Relaxed structures from a DFT study of I on S's site at the intrinsic stacking fault on (111) in ZnS (F-43m)

They can include metastable forms and reference structures, such as a clean host or a free molecule. Learned potentials proposed many of the starting structures, and made any amorphous part.

A guest at one site (IS95Zn96, charge +1), relaxed in r2SCAN:
192
Lattice="11.4345 -6.6017 0 0 13.2034 0 0 0 24.9151" pbc="T T T"
S 5.722 -3.303 2.319
S 9.494 -3.256 2.314
I 0 0.001 2.317
S 3.867 0.009 2.314
S 7.623 0.001 2.307
S 1.94 3.346 2.314
S 5.712 3.299 2.319
S 9.508 3.25 2.314
S 0 6.608 2.319
S 3.811 6.603 2.307
S 7.568 6.611 2.314
S 1.927 9.852 2.314
Zn 7.614 -4.395 3.127
Zn 5.761 -1.113 3.115
Zn 9.519 -1.055 3.115
Zn 3.82 2.207 3.127
Zn 7.589 2.171 3.115
Zn 1.916 5.547 3.115
Zn 5.674 5.489 3.115
Zn 0 8.793 3.127
Zn 3.845 8.772 3.115
Zn 2.221 -1.281 3.239
Zn 0 2.566 3.239
Zn 9.213 5.32 3.239
S 7.618 -4.397 5.445
S 5.722 -1.103 5.442
S 9.53 -1.093 5.442
S 3.816 2.204 5.445
S 7.618 2.2 5.442
S 1.905 5.508 5.442
S 5.713 5.499 5.442
S 0 8.798 5.445
S 3.817 8.801 5.442
S 1.928 -1.112 5.497
S 0 2.228 5.497
S 9.506 5.489 5.497
Zn 9.508 -5.488 6.242
Zn 7.628 -2.194 6.235
Zn 1.927 1.114 6.241
Zn 5.719 1.094 6.235
Zn 9.522 1.103 6.235
Zn 3.807 4.407 6.235
Zn 1.913 7.705 6.235
Zn 5.715 7.696 6.235
Zn 0 10.98 6.241
Zn 3.847 -2.22 6.272
Zn 0 4.443 6.272
Zn 7.588 4.382 6.272
S 9.528 -5.5 8.56
S 3.82 -2.205 8.58
S 7.625 -2.199 8.557
S 1.906 1.102 8.56
S 5.716 1.099 8.557
S 9.528 1.103 8.557
S 0 4.412 8.58
S 3.809 4.402 8.557
S 7.614 4.397 8.58
S 1.907 7.705 8.557
S 5.718 7.701 8.557
S 0 11.003 8.56
Zn 0 0.001 9.347
Zn 7.623 0.001 9.346
Zn 3.812 6.603 9.346
Zn 5.728 -3.306 9.355
Zn 9.527 -3.298 9.35
Zn 3.814 0.002 9.35
Zn 1.908 3.303 9.35
Zn 5.706 3.296 9.355
Zn 9.528 3.299 9.35
Zn 0 6.615 9.355
Zn 7.621 6.604 9.35
Zn 1.906 9.901 9.35
S 5.72 -3.302 11.681
S 9.528 -3.3 11.677
S 0 0.001 11.675
S 3.811 0.002 11.677
S 7.623 0.001 11.675
S 1.906 3.302 11.677
S 5.714 3.3 11.681
S 9.529 3.302 11.677
S 0 6.606 11.681
S 3.811 6.603 11.675
S 7.623 6.603 11.677
S 1.905 9.903 11.677
Zn 9.529 -5.501 12.46
Zn 3.812 -2.2 12.457
Zn 7.624 -2.198 12.462
Zn 1.905 1.101 12.46
Zn 5.718 1.099 12.462
Zn 9.527 1.102 12.462
Zn 0 4.403 12.457
Zn 3.81 4.404 12.462
Zn 7.622 4.402 12.457
Zn 1.908 7.704 12.462
Zn 5.717 7.701 12.462
Zn 0 11.004 12.46
S 9.529 -5.5 14.792
S 3.81 -2.199 14.789
S 7.623 -2.199 14.794
S 1.906 1.101 14.792
S 5.718 1.101 14.794
S 9.528 1.101 14.794
S 0 4.401 14.789
S 3.812 4.403 14.794
S 7.624 4.403 14.789
S 1.906 7.702 14.794
S 5.716 7.703 14.794
S 0 11.004 14.792
Zn 5.715 -3.299 15.561
Zn 9.529 -3.299 15.563
Zn 0 0.001 15.564
Zn 3.812 0.001 15.563
Zn 7.623 0.001 15.568
Zn 1.905 3.302 15.563
Zn 5.719 3.303 15.561
Zn 9.528 3.302 15.563
Zn 0 6.6 15.561
Zn 3.811 6.603 15.568
Zn 7.623 6.602 15.563
Zn 1.906 9.904 15.563
S 5.711 -3.296 17.895
S 9.528 -3.3 17.897
S 0 0.001 17.898
S 3.812 0.002 17.897
S 7.623 0.001 17.902
S 1.907 3.302 17.897
S 5.724 3.306 17.895
S 9.529 3.301 17.897
S 0 6.595 17.895
S 3.811 6.603 17.902
S 7.622 6.604 17.897
S 1.905 9.903 17.897
Zn 7.616 -4.396 18.651
Zn 1.907 -1.1 18.659
Zn 5.717 -1.098 18.667
Zn 9.528 -1.101 18.667
Zn 0 2.203 18.659
Zn 3.818 2.206 18.651
Zn 7.625 2.201 18.667
Zn 1.907 5.501 18.667
Zn 5.718 5.504 18.667
Zn 9.527 5.502 18.659
Zn 0 8.795 18.651
Zn 3.81 8.803 18.667
S 7.604 -4.389 20.989
S 1.906 -1.1 21.001
S 5.715 -1.096 21.007
S 9.527 -1.103 21.007
S 0 2.202 21.001
S 3.83 2.212 20.989
S 7.627 2.202 21.007
S 1.907 5.499 21.007
S 5.719 5.506 21.007
S 9.528 5.502 21.001
S 0 8.782 20.989
S 3.808 8.804 21.007
Zn 9.505 -5.486 21.722
Zn 1.93 1.115 21.722
Zn 0 10.976 21.722
Zn 3.813 -2.2 21.768
Zn 7.619 -2.196 21.772
Zn 5.722 1.103 21.772
Zn 9.527 1.096 21.772
Zn 0 4.404 21.768
Zn 3.815 4.406 21.772
Zn 7.622 4.401 21.768
Zn 1.907 7.698 21.772
Zn 5.712 7.704 21.772
S 9.49 -5.478 24.075
S 3.818 -2.203 24.115
S 7.621 -2.199 24.116
S 1.945 1.124 24.075
S 5.719 1.103 24.116
S 9.53 1.099 24.116
S 0 4.41 24.115
S 3.814 4.403 24.116
S 7.616 4.398 24.115
S 1.905 7.701 24.116
S 5.716 7.705 24.116
S 0 10.959 24.075
Zn 0 0.001 24.496
Zn 5.724 -3.303 24.895
Zn 9.534 -3.278 24.88
Zn 3.828 -0.014 24.88
Zn 7.623 0.001 24.883
Zn 1.901 3.324 24.88
Zn 5.711 3.298 24.895
Zn 9.507 3.295 24.88
Zn 0 6.61 24.895
Zn 3.811 6.603 24.883
Zn 7.606 6.587 24.88
Zn 1.927 9.897 24.88

A guest at one site (IS95Zn96, charge +1), relaxed in r2SCAN:
192
Lattice="11.4345 -6.6017 0 0 13.2034 0 0 0 24.9151" pbc="T T T"
Zn 9.52 -3.295 0.014
Zn 7.667 -0.013 0.002
Zn 11.425 0.045 0.003
Zn 5.726 3.307 0.014
Zn 9.495 3.271 0.003
Zn 3.822 6.647 0.003
Zn 7.58 6.589 0.003
Zn 1.906 9.893 0.014
Zn 5.751 9.873 0.003
Zn 4.126 -0.181 0.126
Zn 1.906 3.666 0.127
Zn 11.119 6.42 0.127
S 5.723 -3.302 2.33
S 9.524 -3.297 2.332
S 7.628 -0.003 2.33
S 5.722 3.304 2.332
S 9.523 3.3 2.33
S 0.001 6.608 2.33
S 3.811 6.608 2.33
S 7.619 6.599 2.33
S 1.906 9.898 2.332
S 3.834 -0.012 2.385
S 1.906 3.328 2.385
S 11.412 6.59 2.385
Zn 11.414 -4.388 3.13
Zn 9.534 -1.094 3.122
Zn 3.833 2.213 3.129
Zn 7.625 2.195 3.122
Zn 11.428 2.204 3.122
Zn 5.712 5.507 3.122
Zn 3.818 8.805 3.122
Zn 7.621 8.796 3.122
Zn 1.906 12.08 3.13
Zn 5.752 -1.12 3.16
Zn 1.906 5.543 3.16
Zn 9.494 5.482 3.16
S 7.625 -4.402 5.445
S 1.906 -1.1 5.449
S 9.531 -1.1 5.444
S 0 2.202 5.449
S 3.812 2.202 5.449
S 7.622 2.199 5.444
S 5.715 5.502 5.445
S -0.001 8.805 5.444
S 3.813 8.805 5.444
S 5.726 -1.105 5.469
S 1.906 5.512 5.469
S 9.52 5.497 5.469
Zn 9.527 -5.5 6.234
Zn 7.634 -2.206 6.238
Zn 11.433 -2.198 6.234
Zn 1.906 1.101 6.231
Zn 5.72 1.102 6.234
Zn 9.529 1.101 6.228
Zn 3.814 4.403 6.234
Zn 7.612 4.395 6.238
Zn 1.906 7.716 6.238
Zn 5.717 7.703 6.228
Zn 0 11.001 6.234
Zn 3.812 11.001 6.234
S 9.529 -5.5 8.558
S 3.811 -2.2 8.557
S 7.626 -2.202 8.56
S 1.906 1.101 8.554
S 5.717 1.101 8.557
S 9.529 1.101 8.552
S 0 4.401 8.557
S 3.812 4.401 8.557
S 7.62 4.4 8.56
S 1.906 7.706 8.56
S 5.717 7.703 8.552
S 0.001 11.003 8.557
Zn 5.718 -3.301 9.336
Zn 9.531 -3.301 9.342
Zn 0 0.001 9.337
Zn 3.812 0.001 9.337
Zn 7.624 0.001 9.336
Zn 1.906 3.301 9.337
Zn 5.716 3.3 9.342
Zn 9.529 3.3 9.336
Zn -0.001 6.603 9.336
Zn 3.813 6.603 9.336
Zn 7.622 6.603 9.336
Zn 1.906 9.905 9.342
S 5.717 -3.302 11.669
S 9.529 -3.3 11.674
S 0 0.001 11.67
S 3.812 0.001 11.67
S 7.624 0.002 11.669
S 1.906 3.301 11.67
S 5.718 3.301 11.674
S 9.53 3.3 11.669
S -0.001 6.602 11.669
S 3.813 6.602 11.669
S 7.623 6.603 11.669
S 1.906 9.903 11.674
Zn 9.528 -5.502 12.447
Zn 3.813 -2.2 12.447
Zn 7.621 -2.199 12.445
Zn 1.906 1.101 12.447
Zn 5.718 1.1 12.447
Zn 9.529 1.101 12.449
Zn 0.001 4.403 12.447
Zn 3.811 4.402 12.447
Zn 7.626 4.403 12.445
Zn 1.906 7.7 12.445
Zn 5.717 7.702 12.449
Zn -0.001 11.003 12.447
S 9.528 -5.5 14.785
S 3.811 -2.201 14.785
S 7.616 -2.196 14.782
S 1.906 1.101 14.786
S 5.718 1.101 14.785
S 9.529 1.101 14.788
S -0.001 4.402 14.785
S 3.813 4.402 14.785
S 7.63 4.405 14.782
S 1.906 7.695 14.782
S 5.717 7.702 14.788
S 0 11.002 14.785
Zn 9.522 -3.296 15.539
Zn 3.813 -0.001 15.547
Zn 1.906 3.303 15.547
Zn 5.724 3.305 15.539
Zn 11.433 6.601 15.547
Zn 1.906 9.895 15.539
Zn 5.716 -3.301 15.555
Zn 7.623 0.002 15.555
Zn 9.53 3.301 15.555
Zn -0.001 6.601 15.555
Zn 3.813 6.601 15.555
Zn 7.623 6.604 15.555
S 9.51 -3.29 17.877
S -0.001 0 17.889
S 3.812 0 17.889
S 7.621 0.003 17.895
S 11.433 -0.003 17.895
S 1.906 3.302 17.889
S 5.736 3.312 17.877
S 9.533 3.301 17.895
S 3.813 6.599 17.895
S 7.625 6.605 17.895
S 1.906 9.881 17.877
S 5.714 9.903 17.895
Zn 11.41 -4.387 18.611
Zn 3.836 2.215 18.61
Zn 1.906 12.076 18.61
Zn 7.618 -4.4 18.66
Zn 5.719 -1.101 18.656
Zn 9.525 -1.096 18.66
Zn 7.628 2.202 18.66
Zn 11.433 2.196 18.66
Zn 1.906 5.504 18.656
Zn 5.721 5.505 18.66
Zn 9.527 5.501 18.656
Zn 3.813 8.798 18.66
S 7.622 -4.399 21.004
S 11.396 -4.378 20.963
S 5.724 -1.104 21.002
S 9.526 -1.099 21.004
S 3.851 2.224 20.963
S 7.625 2.203 21.003
S 1.906 5.51 21.003
S 5.72 5.502 21.004
S 9.522 5.498 21.003
S 0.001 8.801 21.004
S 3.811 8.8 21.004
S 1.906 12.058 20.963
Zn 1.906 1.101 21.383
Zn 3.833 -2.207 21.768
Zn 7.629 -2.204 21.783
Zn 5.734 1.086 21.768
Zn 9.529 1.101 21.771
Zn 0.005 4.424 21.768
Zn 3.807 4.424 21.768
Zn 7.617 4.398 21.783
Zn 11.413 4.395 21.768
Zn 1.906 7.71 21.783
Zn 5.717 7.702 21.771
Zn 9.512 7.687 21.768
S 7.628 -2.203 24.122
S 11.4 -2.156 24.117
I 1.906 1.101 24.121
S 5.773 1.109 24.117
S 9.529 1.101 24.11
S 3.846 4.446 24.117
S 7.618 4.399 24.122
S 11.414 4.35 24.117
S 1.906 7.708 24.122
S 5.717 7.703 24.11
S 9.474 7.71 24.117
S 3.833 10.952 24.117
